Relaxed structures from a DFT study of the aqueous cleavage of the Si-O bond of Si(OH)3-OHf(OH)3 (a cluster model of a silicate of Hf) by HF2⁻; 3 further explicit waters

They can include metastable forms and fragments. Learned potentials proposed many of the starting structures.

The reactants' complex (2 F, 13 H, 1 Hf, 10 O and 1 Si atoms, charge -1, singlet), relaxed in B3LYP-D4 in a continuum of water:
27
pbc="F F F"
O 2.436 1.474 0.438
Hf 0.222 1.27 0.822
O 0.595 1.171 2.781
O -0.154 3.233 0.77
O -1.65 0.53 0.688
Si -2.556 -0.803 0.546
O -1.79 -2.056 1.299
O -3.997 -0.71 1.334
O -2.881 -1.127 -1.023
F -0.795 -0.888 -2.474
F 2.839 0.495 -1.806
O 1.526 -1.837 -1.56
O 0.356 1.061 -1.388
O 0.817 -0.993 0.817
H 3.022 1.148 1.138
H 0.965 0.485 3.352
H -0.588 3.718 0.054
H -0.818 -1.948 1.289
H -4.708 -0.204 0.914
H -2.091 -1.054 -1.642
H 2.745 1.06 -0.449
H 2.109 -1.06 -1.746
H 0.666 -1.601 -1.991
H -0.182 0.318 -1.83
H 1.29 0.918 -1.716
H 1.113 -1.379 -0.073
H 1.51 -1.22 1.457

The products' complex (2 F, 13 H, 1 Hf, 10 O and 1 Si atoms, charge -1, singlet), relaxed in B3LYP-D4 in a continuum of water:
27
pbc="F F F"
O -2.131 -0.849 0.752
Hf -0.751 0.652 0.479
O -2.089 2.197 0.432
O -0.632 0.352 -1.567
O 0.926 2.197 0.024
Si -0.597 -3.136 -1.441
O -1.753 -3.243 -0.3
O 0.886 -2.921 -0.812
O -0.955 -2.043 -2.591
F -0.574 -4.565 -2.178
F -0.394 1.15 2.44
O 1.248 3.293 2.509
O 0.834 -0.791 0.703
O 2.916 0.427 -0.492
H -3.074 -0.631 0.774
H -2.536 2.497 -0.371
H 0.944 -2.117 -0.198
H -1.961 -2.369 0.153
H 1.755 1.72 -0.241
H -0.851 -1.088 -2.281
H 1.156 2.74 0.818
H 0.602 2.581 2.711
H 0.772 4.121 2.676
H -0.021 0.865 -2.115
H 1.095 -1.027 1.605
H 2.218 -0.149 -0.075
H 2.968 0.138 -1.415

An intermediate (2 F, 13 H, 1 Hf, 10 O and 1 Si atoms, charge -1, singlet), relaxed in B3LYP-D4 in a continuum of water:
27
pbc="F F F"
O -0.345 2.081 0.257
Hf 1.082 0.871 -1.04
O 1.286 2.505 -2.172
O 2.204 -0.35 -2.18
O 0.26 -0.748 0.175
Si 0.533 -1.711 1.78
O 0.387 -3.086 0.816
O -0.837 -1.059 2.457
O 2 -0.97 2.004
F -2.235 0.865 1.308
F 0.789 -2.679 3.174
O -2.954 -0.234 -0.897
O -0.804 0.411 -2.232
O 2.498 1.174 0.394
H -0.672 2.918 -0.104
H 0.722 3.24 -2.444
H 2.394 -1.277 -1.983
H 0.432 -3.903 1.335
H -1.315 -0.348 1.964
H 2.225 -0.214 1.412
H -1.14 1.611 0.706
H -3.024 -1.191 -0.764
H -2.73 0.15 0.002
H -1.664 0.157 -1.764
H -1.033 1.034 -2.939
H -0.492 -1.17 -0.27
H 2.432 1.923 1.004
